Relaxed structures from a DFT study of these cases:
- bis(diethylamino)silane adsorbed on a full inhibitor layer of (dimethylamino)trimethylsilane (bound by SiMe3(NMe2) → SiC5H14N* + ½ H2; 2.0 per nm²) on bare W(110)
- the reaction SiH2(NEt2)2 → SiH2(NEt2)* + NEt2* (SiH2(NEt2)2 = bis(diethylamino)silane) at a full inhibitor layer of (dimethylamino)trimethylsilane (bound by SiMe3(NMe2) → SiC5H14N* + ½ H2; 2.0 per nm²) on bare W(110)
- the reaction SiH2(NEt2)2 → SiH(NEt2)2* + H* (SiH2(NEt2)2 = bis(diethylamino)silane) at a full inhibitor layer of (dimethylamino)trimethylsilane (bound by SiMe3(NMe2) → SiC5H14N* + ½ H2; 2.0 per nm²) on bare W(110)
- the reaction [C5H14NSi]* + SiH2(NEt2)2 → NEt2* + [C5H14NSi]SiH2(NEt2)* (SiH2(NEt2)2 = bis(diethylamino)silane) at a full inhibitor layer of (dimethylamino)trimethylsilane (bound by SiMe3(NMe2) → SiC5H14N* + ½ H2; 2.0 per nm²) on bare W(110)
- bis(diethylamino)silane adsorbed on a full inhibitor layer of (dimethylamino)trimethylsilane (bound by SiMe3(NMe2) → SiC5H14N* + ½ H2; 2.0 per nm²), less one molecule per cell, on bare W(110)
- the reaction SiH2(NEt2)2 → SiH(NEt2)2* + H* (SiH2(NEt2)2 = bis(diethylamino)silane) at a full inhibitor layer of (dimethylamino)trimethylsilane (bound by SiMe3(NMe2) → SiC5H14N* + ½ H2; 2.0 per nm²), less one molecule per cell, on bare W(110)

They can include metastable forms and reference structures, such as a clean host or a free molecule. Learned potentials proposed many of the starting structures, and made any amorphous part.

A slab (C23H64N5Si4W84), relaxed in r2SCAN+rVV10 with the first 42 atoms held:
180
Lattice="12.9382 0 0 -5.9863 11.47 0 0 0 30" pbc="T T F"
W 3.862 0.273 6
W 11.586 0.819 6
W 6.373 1.365 6
W 1.159 1.912 6
W 8.883 2.458 6
W 3.669 3.004 6
W -1.545 3.55 6
W 6.179 4.096 6
W 0.965 4.643 6
W 8.69 5.189 6
W 3.476 5.735 6
W -1.738 6.281 6
W 5.986 6.827 6
W 0.772 7.374 6
W 8.497 7.92 6
W 3.283 8.466 6
W -1.931 9.012 6
W 5.793 9.558 6
W 0.579 10.104 6
W -4.635 10.651 6
W 3.09 11.197 6
W 0 0 8.235
W 7.724 0.546 8.235
W 2.51 1.092 8.235
W 10.235 1.639 8.235
W 5.021 2.185 8.235
W -0.193 2.731 8.235
W 7.531 3.277 8.235
W 2.317 3.823 8.235
W 10.042 4.37 8.235
W 4.828 4.916 8.235
W -0.386 5.462 8.235
W 7.338 6.008 8.235
W 2.124 6.554 8.235
W -3.09 7.101 8.235
W 4.635 7.647 8.235
W -0.579 8.193 8.235
W 7.145 8.739 8.235
W 1.931 9.285 8.235
W -3.283 9.832 8.235
W 4.441 10.378 8.235
W -0.772 10.924 8.235
W 5.805 9.547 10.444
W 3.867 0.269 10.475
W 11.584 0.821 10.467
W 6.367 1.378 10.464
W 1.168 1.917 10.476
W 8.882 2.459 10.486
W 3.67 2.985 10.468
W -1.54 3.552 10.465
W 6.185 4.115 10.474
W 0.957 4.641 10.472
W 8.685 5.183 10.488
W 3.474 5.726 10.462
W -1.744 6.266 10.481
W 5.983 6.83 10.47
W 0.775 7.385 10.482
W 8.49 7.906 10.477
W 3.282 8.471 10.477
W -1.932 9.015 10.467
W 0.582 10.11 10.488
W -4.623 10.669 10.477
W 3.071 11.184 10.472
W 0.024 0.03 12.609
W 10.267 1.648 12.612
W 5.058 2.177 12.601
W 2.3 3.867 12.622
W 4.79 4.924 12.608
W 2.13 6.583 12.619
W -3.106 7.083 12.622
W 4.599 7.67 12.605
W -0.588 8.18 12.623
W 7.134 8.771 12.605
W -3.274 9.821 12.615
W 4.435 10.356 12.615
W -0.747 10.916 12.621
W 7.759 0.509 12.668
W -0.192 2.705 12.665
W 7.551 3.26 12.663
W 9.991 4.378 12.724
W -0.398 5.459 12.651
W 7.305 6.059 12.743
W 2.509 1.09 12.766
W 1.886 9.232 12.815
C 9.393 0.27 14.305
C 0.726 3.642 14.477
H 4.205 10.897 14.504
C 8.947 3.784 14.642
H 1.795 4.07 14.585
H 7.898 3.326 14.71
H 9.948 1.125 14.772
H 0.174 4.462 14.983
N 2.479 1.324 15.149
H 4.554 1.728 15.142
N 7.209 6.092 15.142
H 9.528 3.027 15.187
H 5.112 5.821 15.209
H -2.741 7.291 15.175
N 1.93 9.319 15.2
H 12.351 0.171 15.254
H 6.194 7.933 15.331
H 7.96 8.073 15.304
H 3.552 3.151 15.417
H 6.045 4.323 15.387
H 2.711 7.371 15.428
H 3.933 8.649 15.449
H -0.185 9.517 15.375
H -4.247 10.824 15.436
H 5.897 0.293 15.512
H 0.431 7.868 15.508
H -2.49 10.98 15.512
C 3.649 2.09 15.644
Si 0.944 2.178 15.642
Si 8.72 5.274 15.724
C 6.015 5.38 15.658
C 7.127 7.472 15.675
Si 2.294 11.048 15.654
C 2.928 8.384 15.782
C 0.624 8.91 15.78
C -3.434 11.457 15.792
C -0.401 0.936 16.015
H -1.894 6.013 16.018
C -2.856 6.532 15.959
C 6.734 0.473 16.182
H 11.604 1.488 16.154
H 6.921 1.552 16.176
H 3.774 1.948 16.725
H 5.941 5.48 16.749
H 7.132 7.471 16.775
H 2.508 0.077 16.887
H -3.02 7.059 16.907
H 2.88 8.4 16.878
H 0.646 8.992 16.877
H -0.17 0.436 16.963
H 4.322 10.572 17.087
H 6.463 0.173 17.2
C 3.343 11.036 17.217
C 1.26 2.922 17.347
H 1.969 3.751 17.326
H 0.5 6.033 17.323
H 3.519 5.62 17.397
H 9.491 0.605 17.522
H 7.703 3.795 17.477
C 8.401 4.635 17.471
H 0.31 3.31 17.727
H 9.348 4.275 17.887
H 2.83 10.535 18.042
H 1.617 2.181 18.069
H 4.401 3.598 18.135
H 8.019 5.4 18.154
C 0.028 6.194 18.296
H -0.374 7.209 18.31
H -0.818 5.507 18.385
H 4.562 7.412 18.717
Si 3.669 6.219 18.753
H 5.835 1.926 19.137
C 4.449 3.573 19.226
H 1.155 8.67 19.203
H 6.606 3.495 19.418
H 1.383 4.929 19.382
C 1.028 5.965 19.422
N 2.192 6.842 19.366
H 2.88 8.786 19.496
H 3.592 2.965 19.556
C 5.736 2.882 19.656
N 4.336 4.949 19.691
C 1.985 8.221 19.769
H 0.525 6.068 20.392
H 5.748 2.676 20.728
C 4.525 5.176 21.118
H 4.509 6.257 21.289
C 1.726 8.394 21.263
H 5.523 4.838 21.422
H 1.612 9.452 21.51
H 0.816 7.883 21.58
H 2.473 4.886 21.739
H 2.559 7.993 21.844
H 3.469 3.432 21.875
C 3.467 4.517 21.997
H 3.653 4.732 23.051

A slab (C23H64N5Si4W84), relaxed in r2SCAN+rVV10 with the first 42 atoms held:
180
Lattice="12.9382 0 0 -5.9863 11.47 0 0 0 30" pbc="T T F"
W 3.862 0.273 6
W 11.586 0.819 6
W 6.373 1.365 6
W 1.159 1.912 6
W 8.883 2.458 6
W 3.669 3.004 6
W -1.545 3.55 6
W 6.179 4.096 6
W 0.965 4.643 6
W 8.69 5.189 6
W 3.476 5.735 6
W -1.738 6.281 6
W 5.986 6.827 6
W 0.772 7.374 6
W 8.497 7.92 6
W 3.283 8.466 6
W -1.931 9.012 6
W 5.793 9.558 6
W 0.579 10.104 6
W -4.635 10.651 6
W 3.09 11.197 6
W 0 0 8.235
W 7.724 0.546 8.235
W 2.51 1.092 8.235
W 10.235 1.639 8.235
W 5.021 2.185 8.235
W -0.193 2.731 8.235
W 7.531 3.277 8.235
W 2.317 3.823 8.235
W 10.042 4.37 8.235
W 4.828 4.916 8.235
W -0.386 5.462 8.235
W 7.338 6.008 8.235
W 2.124 6.554 8.235
W -3.09 7.101 8.235
W 4.635 7.647 8.235
W -0.579 8.193 8.235
W 7.145 8.739 8.235
W 1.931 9.285 8.235
W -3.283 9.832 8.235
W 4.441 10.378 8.235
W -0.772 10.924 8.235
W 5.805 9.546 10.444
W 3.868 0.27 10.476
W 11.584 0.822 10.467
W 6.368 1.379 10.465
W 1.168 1.917 10.477
W 8.882 2.459 10.487
W 3.669 2.986 10.469
W -1.541 3.552 10.463
W 6.185 4.115 10.475
W 0.957 4.641 10.472
W 8.685 5.184 10.489
W 3.474 5.726 10.462
W -1.744 6.266 10.48
W 5.982 6.83 10.47
W 0.775 7.385 10.48
W 8.489 7.906 10.477
W 3.282 8.471 10.475
W -1.933 9.015 10.466
W 0.582 10.111 10.486
W -4.623 10.669 10.478
W 3.071 11.185 10.471
W 0.026 0.03 12.609
W 10.268 1.647 12.612
W 5.06 2.179 12.603
W 2.298 3.867 12.625
W 4.791 4.923 12.609
W -0.4 5.462 12.648
W 2.127 6.582 12.618
W -3.108 7.084 12.624
W 4.6 7.669 12.606
W -0.592 8.183 12.619
W 7.135 8.769 12.605
W -3.276 9.823 12.614
W 4.435 10.352 12.614
W -0.75 10.921 12.62
W 7.76 0.51 12.672
W -0.189 2.706 12.666
W 7.555 3.26 12.666
W 9.993 4.378 12.724
W 7.304 6.058 12.746
W 2.513 1.09 12.768
W 1.882 9.238 12.805
C 9.407 0.256 14.304
C 0.728 3.629 14.485
H 4.24 10.894 14.487
C 8.956 3.787 14.648
H 1.793 4.061 14.593
H 7.908 3.332 14.719
H 9.957 1.117 14.77
H 0.169 4.441 14.993
N 7.211 6.087 15.142
H -2.729 7.309 15.128
H 12.381 0.13 15.235
N 2.492 1.324 15.155
H 4.566 1.727 15.18
H 9.539 3.032 15.192
H 5.118 5.787 15.216
N 1.865 9.319 15.178
H 6.169 7.913 15.348
H 7.933 8.079 15.299
H -0.226 9.703 15.327
H 3.56 3.157 15.401
H 6.071 4.302 15.385
H 2.464 7.305 15.384
H 0.235 8 15.424
H -4.206 10.812 15.434
H 3.795 8.468 15.463
H -2.452 10.996 15.515
H 6.032 0.463 15.64
Si 0.945 2.158 15.64
C 3.651 2.102 15.657
Si 8.736 5.289 15.718
C 6.028 5.357 15.662
C 7.113 7.465 15.678
C 0.517 9.015 15.726
Si 2.36 11.006 15.674
C 2.762 8.289 15.764
C -3.405 11.457 15.794
C -2.847 6.561 15.925
C -0.383 0.896 15.999
H -1.884 6.048 15.999
H 11.613 1.434 16.136
C 6.899 0.533 16.291
H 7.195 1.586 16.321
H 3.752 1.989 16.744
H 5.96 5.448 16.754
H 7.132 7.461 16.778
H 0.525 9.063 16.824
H 2.532 0.072 16.89
H -0.151 0.395 16.946
H -3.017 7.107 16.861
H 2.68 8.286 16.857
H 4.444 10.365 16.94
C 3.492 10.848 17.17
H 6.626 0.225 17.306
H 1.918 3.747 17.331
C 1.231 2.9 17.353
H 3.297 5.535 17.386
H 0.601 6.106 17.362
H 9.698 0.386 17.537
C 8.459 4.694 17.488
H 7.768 3.852 17.552
H 0.27 3.267 17.728
H 5.625 2.985 17.923
H 9.423 4.361 17.888
H 3.022 10.3 17.991
H 1.601 2.166 18.075
H 8.091 5.483 18.15
C 0.162 6.285 18.347
H 4.65 7.452 18.255
H -0.216 7.308 18.361
H -0.687 5.606 18.468
Si 3.795 6.28 18.572
C 5.466 2.799 18.987
H 3.494 3.625 19.02
H 1.232 9.397 19.032
H 5.115 1.77 19.105
N 2.38 6.914 19.322
H 1.501 5.001 19.413
N 4.825 5.178 19.398
C 1.198 6.055 19.44
H 6.43 2.88 19.492
C 4.44 3.777 19.547
H 6.277 6.579 19.879
H 3.382 8.567 20.062
C 1.285 9.035 20.061
C 2.433 8.047 20.231
H 6.713 4.929 20.264
C 5.881 5.642 20.286
H 0.325 8.577 20.306
H 0.748 6.205 20.429
H 4.238 3.538 20.6
H 1.422 9.893 20.723
H 2.446 7.707 21.28
C 5.438 5.869 21.73
H 4.659 6.633 21.777
H 5.039 4.956 22.174
H 6.278 6.198 22.345

A slab (C23H64N5Si4W84), relaxed in r2SCAN+rVV10 with the first 42 atoms held:
180
Lattice="12.9382 0 0 -5.9863 11.47 0 0 0 30" pbc="T T F"
W 3.862 0.273 6
W 11.586 0.819 6
W 6.373 1.365 6
W 1.159 1.912 6
W 8.883 2.458 6
W 3.669 3.004 6
W -1.545 3.55 6
W 6.179 4.096 6
W 0.965 4.643 6
W 8.69 5.189 6
W 3.476 5.735 6
W -1.738 6.281 6
W 5.986 6.827 6
W 0.772 7.374 6
W 8.497 7.92 6
W 3.283 8.466 6
W -1.931 9.012 6
W 5.793 9.558 6
W 0.579 10.104 6
W -4.635 10.651 6
W 3.09 11.197 6
W 0 0 8.235
W 7.724 0.546 8.235
W 2.51 1.092 8.235
W 10.235 1.639 8.235
W 5.021 2.185 8.235
W -0.193 2.731 8.235
W 7.531 3.277 8.235
W 2.317 3.823 8.235
W 10.042 4.37 8.235
W 4.828 4.916 8.235
W -0.386 5.462 8.235
W 7.338 6.008 8.235
W 2.124 6.554 8.235
W -3.09 7.101 8.235
W 4.635 7.647 8.235
W -0.579 8.193 8.235
W 7.145 8.739 8.235
W 1.931 9.285 8.235
W -3.283 9.832 8.235
W 4.441 10.378 8.235
W -0.772 10.924 8.235
W 5.801 9.543 10.445
W 3.862 0.27 10.483
W 11.589 0.804 10.468
W 6.369 1.379 10.464
W 1.168 1.907 10.465
W 8.875 2.443 10.468
W 3.67 2.997 10.497
W -1.553 3.561 10.455
W 6.182 4.104 10.49
W 0.962 4.638 10.463
W 8.69 5.198 10.483
W 3.474 5.728 10.467
W -1.723 6.298 10.484
W 5.97 6.814 10.47
W 0.766 7.364 10.476
W 8.487 7.913 10.463
W 3.279 8.483 10.472
W -1.951 9.002 10.477
W 0.575 10.109 10.498
W -4.62 10.661 10.491
W 3.083 11.205 10.479
W 10.275 1.671 12.642
W 5.07 2.212 12.616
W -0.181 2.673 12.606
W 2.357 3.867 12.616
W 10.069 4.343 12.57
W 2.104 6.553 12.599
W 4.605 7.678 12.585
W 7.131 8.711 12.602
W 1.919 9.259 12.649
W -3.288 9.804 12.618
W -0.737 10.949 12.602
W 6.926 11.425 12.596
W 7.784 0.557 12.703
W 7.506 3.298 12.693
W -0.402 5.451 12.71
W 7.379 5.989 12.659
W -3.059 7.078 12.743
W 4.428 10.372 12.661
W 2.533 1.079 12.826
W 4.781 4.942 12.779
W -0.56 8.206 12.761
C 1.423 2.65 14.304
C 9.457 0.38 14.366
H 0.308 2.909 14.491
H 4.213 10.953 14.546
H 1.937 3.629 14.581
C 7.624 4.679 14.57
H -3.083 6.6 14.559
H -0.18 8.246 14.565
H 10.135 1.271 14.65
H 7.085 3.721 14.804
Si -1.511 7.168 14.858
H -2.793 9.74 14.906
H 8.611 4.608 15.038
H 1.328 5.75 15.012
H 4.467 7.574 15.03
H -4.54 10.185 14.974
N 2.792 0.331 15.132
H -1.42 3.527 15.078
N -0.736 5.52 15.144
H 6.482 8.215 15.081
N 4.901 5.491 15.223
H -1.131 11.364 15.168
H 12.508 0.042 15.255
H 3.069 6.541 15.346
H 1.171 9.708 15.297
H 4.452 1.597 15.39
H 10.297 4.705 15.422
C -3.55 10.403 15.373
C 4.145 0.583 15.644
H 6.654 1.462 15.644
H 3.334 4.166 15.649
C 4.121 6.69 15.583
H 2.811 9.159 15.599
Si 1.584 1.479 15.728
C -1.613 4.431 15.667
Si 6.628 5.765 15.688
H 8.069 7.75 15.691
C 0.599 5.459 15.778
C 6.997 7.595 15.826
H 4.95 3.479 15.855
Si 8.634 0.086 16.046
H 0.805 4.411 15.992
C 4.343 4.372 16.001
C 2.017 9.811 15.981
C 0 0.595 16.1
H -0.494 9.439 16.294
H 12.165 1.285 16.447
H -3.539 10.155 16.437
C 7.376 1.394 16.459
H 7.862 2.37 16.542
N -1.831 7.864 16.462
H 4.884 9.897 16.612
H 4.199 0.441 16.732
H 4.211 6.918 16.659
H 0.925 7.335 16.758
H 6.705 7.954 16.819
H -3.294 6.443 16.859
H -5.804 11.347 16.904
C 0.842 6.283 17.022
C -1.182 9.038 17.036
H 1.729 9.448 16.97
C -1.548 4.03 17.135
H 4.301 4.612 17.072
H -1.93 9.818 17.198
N 9.825 0.112 17.328
H 10.702 3.19 17.265
H 6.857 1.185 17.4
C 2.165 2.199 17.364
H 3.185 2.579 17.354
H -0.559 3.671 17.424
C -2.711 7.19 17.407
C 6.869 5.146 17.457
H 1.791 5.978 17.473
H 6.663 4.081 17.572
H -4.294 8.693 17.556
C 4.589 10.361 17.557
H 1.512 3.009 17.697
H 7.913 5.308 17.741
H -1.841 4.812 17.831
H 0.056 6.17 17.767
H 2.113 1.413 18.125
H 4.019 9.618 18.141
H 5.507 10.578 18.115
H 6.253 5.694 18.177
H -2.122 6.631 18.151
C -3.667 8.082 18.2
H 9.08 1.77 18.387
H 0.471 8.355 18.353
C -0.466 8.902 18.388
C 9.642 0.853 18.558
H -0.244 9.911 18.748
H 8.612 7.449 18.799
H -3.138 8.742 18.887
H 10.615 1.134 18.983
H -1.093 8.425 19.142
H 9.108 0.271 19.329

A slab (C15H42N3Si3W84), relaxed in r2SCAN+rVV10 with the first 42 atoms held:
147
Lattice="12.9382 0 0 -5.9863 11.47 0 0 0 25" pbc="T T F"
W 3.862 0.273 6
W 11.586 0.819 6
W 6.373 1.365 6
W 1.159 1.912 6
W 8.883 2.458 6
W 3.669 3.004 6
W -1.545 3.55 6
W 6.179 4.096 6
W 0.965 4.643 6
W 8.69 5.189 6
W 3.476 5.735 6
W -1.738 6.281 6
W 5.986 6.827 6
W 0.772 7.374 6
W 8.497 7.92 6
W 3.283 8.466 6
W -1.931 9.012 6
W 5.793 9.558 6
W 0.579 10.104 6
W -4.635 10.651 6
W 3.09 11.197 6
W 0 0 8.235
W 7.724 0.546 8.235
W 2.51 1.092 8.235
W 10.235 1.639 8.235
W 5.021 2.185 8.235
W -0.193 2.731 8.235
W 7.531 3.277 8.235
W 2.317 3.823 8.235
W 10.042 4.37 8.235
W 4.828 4.916 8.235
W -0.386 5.462 8.235
W 7.338 6.008 8.235
W 2.124 6.554 8.235
W -3.09 7.101 8.235
W 4.635 7.647 8.235
W -0.579 8.193 8.235
W 7.145 8.739 8.235
W 1.931 9.285 8.235
W -3.283 9.832 8.235
W 4.441 10.378 8.235
W -0.772 10.924 8.235
W 5.803 9.547 10.442
W 3.854 0.275 10.487
W 11.586 0.814 10.482
W 6.362 1.374 10.455
W 1.167 1.914 10.485
W 8.881 2.449 10.482
W 3.665 3.001 10.508
W -1.556 3.549 10.465
W 6.182 4.102 10.483
W 0.966 4.637 10.474
W 8.69 5.185 10.473
W 3.479 5.724 10.467
W -1.733 6.278 10.471
W 5.968 6.816 10.463
W 0.773 7.374 10.464
W 8.493 7.917 10.458
W 3.281 8.473 10.475
W -1.936 9.014 10.466
W 0.58 10.115 10.482
W -4.628 10.673 10.488
W 3.085 11.202 10.474
W 5.07 2.189 12.618
W -0.21 2.699 12.649
W -0.404 5.492 12.616
W 7.402 6.008 12.617
W 2.104 6.545 12.623
W -3.052 7.122 12.625
W 4.611 7.66 12.592
W -0.584 8.206 12.636
W 7.138 8.727 12.6
W 1.893 9.232 12.638
W -3.286 9.8 12.619
W 4.422 10.356 12.649
W -0.747 10.93 12.603
W 6.93 11.444 12.61
W 7.765 0.536 12.7
W 10.262 1.663 12.668
W 7.52 3.253 12.652
W 2.349 3.872 12.653
W 10.047 4.391 12.663
W 4.84 4.92 12.786
W 2.516 1.079 12.861
C 9.384 0.28 14.348
C 1.393 2.734 14.385
C 8.05 4.691 14.398
H 4.149 10.864 14.535
H 0.28 3.007 14.57
H 10.037 1.172 14.675
H 1.872 3.712 14.711
H 7.646 3.666 14.696
H 9.081 4.715 14.833
H -2.866 9.711 15.016
H 4.619 7.384 15.138
N 5.204 5.336 15.18
H 6.78 8.201 15.196
H 12.481 0.036 15.345
N 2.76 0.314 15.251
H -4.578 10.153 15.286
H -1.168 11.337 15.255
H 4.439 1.569 15.503
H 3.316 6.234 15.491
H 2.122 9.023 15.46
H 0.62 9.923 15.543
H 3.757 3.868 15.575
Si 6.957 5.69 15.583
C -3.555 10.386 15.563
C 4.122 0.558 15.746
H 5.429 3.301 15.684
C 4.371 6.456 15.67
Si 1.553 1.51 15.778
H 6.769 1.569 15.849
H 8.37 7.67 15.754
C 4.76 4.13 15.91
C 7.294 7.513 15.875
C 1.598 9.817 16.012
Si 2.578 11.404 16.039
C -0.064 0.675 16.144
H 12.108 1.431 16.34
H 4.497 9.394 16.277
C 7.569 1.407 16.574
H 8.196 2.301 16.577
H -3.404 10.171 16.631
H 4.527 6.627 16.746
H 4.181 0.399 16.833
H 7.019 7.774 16.904
H 0.038 0.063 17.045
H 4.746 4.302 16.994
H 1.462 9.456 17.038
N 3.858 11.174 17.193
C 7.276 5.009 17.311
C 4.492 9.874 17.259
C 2.096 2.324 17.378
H 3.147 2.61 17.4
H 7.147 3.933 17.41
H 1.504 3.229 17.546
H 7.138 1.278 17.57
H 8.311 5.248 17.573
H 5.537 9.969 17.576
H 3.992 9.193 17.969
H 6.638 5.499 18.052
H 1.916 1.651 18.221
H 9.56 1.452 18.319
C 9.997 0.458 18.415
H 11.061 0.586 18.656
H 3.54 11.433 19.281

A slab (C23H64N5Si4W84), relaxed in r2SCAN+rVV10 with the first 42 atoms held:
180
Lattice="12.9382 0 0 -5.9863 11.47 0 0 0 30" pbc="T T F"
W 3.862 0.273 6
W 11.586 0.819 6
W 6.373 1.365 6
W 1.159 1.912 6
W 8.883 2.458 6
W 3.669 3.004 6
W -1.545 3.55 6
W 6.179 4.096 6
W 0.965 4.643 6
W 8.69 5.189 6
W 3.476 5.735 6
W -1.738 6.281 6
W 5.986 6.827 6
W 0.772 7.374 6
W 8.497 7.92 6
W 3.283 8.466 6
W -1.931 9.012 6
W 5.793 9.558 6
W 0.579 10.104 6
W -4.635 10.651 6
W 3.09 11.197 6
W 0 0 8.235
W 7.724 0.546 8.235
W 2.51 1.092 8.235
W 10.235 1.639 8.235
W 5.021 2.185 8.235
W -0.193 2.731 8.235
W 7.531 3.277 8.235
W 2.317 3.823 8.235
W 10.042 4.37 8.235
W 4.828 4.916 8.235
W -0.386 5.462 8.235
W 7.338 6.008 8.235
W 2.124 6.554 8.235
W -3.09 7.101 8.235
W 4.635 7.647 8.235
W -0.579 8.193 8.235
W 7.145 8.739 8.235
W 1.931 9.285 8.235
W -3.283 9.832 8.235
W 4.441 10.378 8.235
W -0.772 10.924 8.235
W 5.802 9.544 10.444
W 3.86 0.268 10.479
W 11.588 0.804 10.467
W 6.369 1.379 10.465
W 1.166 1.909 10.465
W 8.874 2.442 10.468
W 3.667 2.997 10.497
W -1.555 3.562 10.458
W 6.18 4.102 10.488
W 0.959 4.64 10.465
W 8.688 5.196 10.482
W 3.476 5.725 10.466
W -1.721 6.296 10.485
W 5.969 6.814 10.469
W 0.772 7.364 10.476
W 8.487 7.914 10.459
W 3.28 8.482 10.468
W -1.947 9.004 10.483
W 0.576 10.112 10.494
W -4.621 10.663 10.49
W 3.084 11.206 10.477
W 10.272 1.663 12.642
W 5.067 2.209 12.616
W -0.186 2.673 12.606
W 2.35 3.868 12.617
W 10.06 4.339 12.57
W 2.091 6.546 12.611
W 4.607 7.678 12.58
W 7.134 8.717 12.601
W -3.274 9.796 12.613
W -0.735 10.939 12.606
W 6.929 11.428 12.597
W 7.782 0.55 12.704
W 7.502 3.3 12.696
W -0.422 5.448 12.72
W 7.373 5.988 12.657
W -3.069 7.073 12.728
W 1.913 9.27 12.653
W 4.422 10.366 12.658
W 2.534 1.069 12.826
W 4.776 4.943 12.769
W -0.585 8.202 12.783
H 1.136 7.964 13.774
C 1.424 2.641 14.3
C 9.453 0.374 14.378
H 0.314 2.906 14.492
H 1.944 3.614 14.587
C 7.616 4.695 14.57
H -3.037 6.693 14.579
H 4.197 10.94 14.553
H 10.139 1.259 14.656
H 7.087 3.731 14.805
Si -1.469 7.173 14.894
H -2.764 9.732 14.944
H 8.6 4.637 15.044
H 1.314 5.63 15.044
H 4.444 7.58 15.034
H -4.514 10.153 14.986
N 2.794 0.321 15.13
H -1.415 3.479 15.088
H 6.488 8.228 15.076
H 12.512 0.006 15.211
N -0.765 5.479 15.16
N 4.888 5.5 15.226
H -1.124 11.377 15.183
H 10.272 4.648 15.343
H 3.05 6.539 15.349
H 4.439 1.609 15.39
H 1.181 9.683 15.389
C -3.532 10.391 15.392
C 4.142 0.593 15.648
H 6.647 1.469 15.628
C 4.103 6.694 15.586
Si 1.573 1.459 15.717
H 3.329 4.165 15.652
C -1.651 4.388 15.651
Si 6.614 5.777 15.689
H 8.066 7.75 15.704
H 2.823 9.164 15.704
C 0.565 5.383 15.806
C 6.991 7.605 15.826
H 4.949 3.486 15.857
H 0.73 4.334 16.048
C 4.337 4.376 16.003
Si 8.63 0.106 16.064
C -0.01 0.564 16.061
C 2.027 9.825 16.062
H -0.481 9.417 16.298
H 12.143 1.247 16.398
C 7.361 1.411 16.451
H 7.842 2.389 16.532
N -1.81 7.85 16.504
H -3.529 10.168 16.462
H 4.189 0.459 16.737
H 4.19 6.922 16.662
H 4.911 9.969 16.662
H 0.927 7.273 16.752
H 6.694 7.968 16.817
H -3.272 6.434 16.908
H -5.819 11.316 16.866
C 0.825 6.226 17.033
C -1.659 4.004 17.125
H 4.294 4.614 17.075
C -1.158 9.03 17.057
H 1.751 9.506 17.069
H 10.613 3.141 17.224
H -1.902 9.814 17.221
N 9.824 0.181 17.347
H 6.832 1.206 17.387
C 2.124 2.171 17.365
H 3.118 2.613 17.361
H -0.676 3.679 17.472
C 6.858 5.16 17.458
H 1.767 5.909 17.492
C -2.69 7.184 17.453
H 6.657 4.095 17.575
H -4.279 8.68 17.576
C 4.597 10.437 17.598
H 1.422 2.93 17.719
H 7.901 5.329 17.742
H -2.014 4.781 17.796
H 0.034 6.141 17.778
H 2.123 1.366 18.108
H 6.239 5.707 18.176
H -2.104 6.63 18.204
C -3.65 8.084 18.232
H 4.023 9.693 18.177
H 5.502 10.666 18.171
H 9.02 1.813 18.406
H 0.491 8.32 18.36
C -0.428 8.897 18.4
C 9.579 0.896 18.584
H -0.172 9.904 18.744
H 8.631 7.461 18.843
H -3.123 8.761 18.906
H 10.53 1.173 19.057
H -1.06 8.449 19.168
H 9.015 0.294 19.318
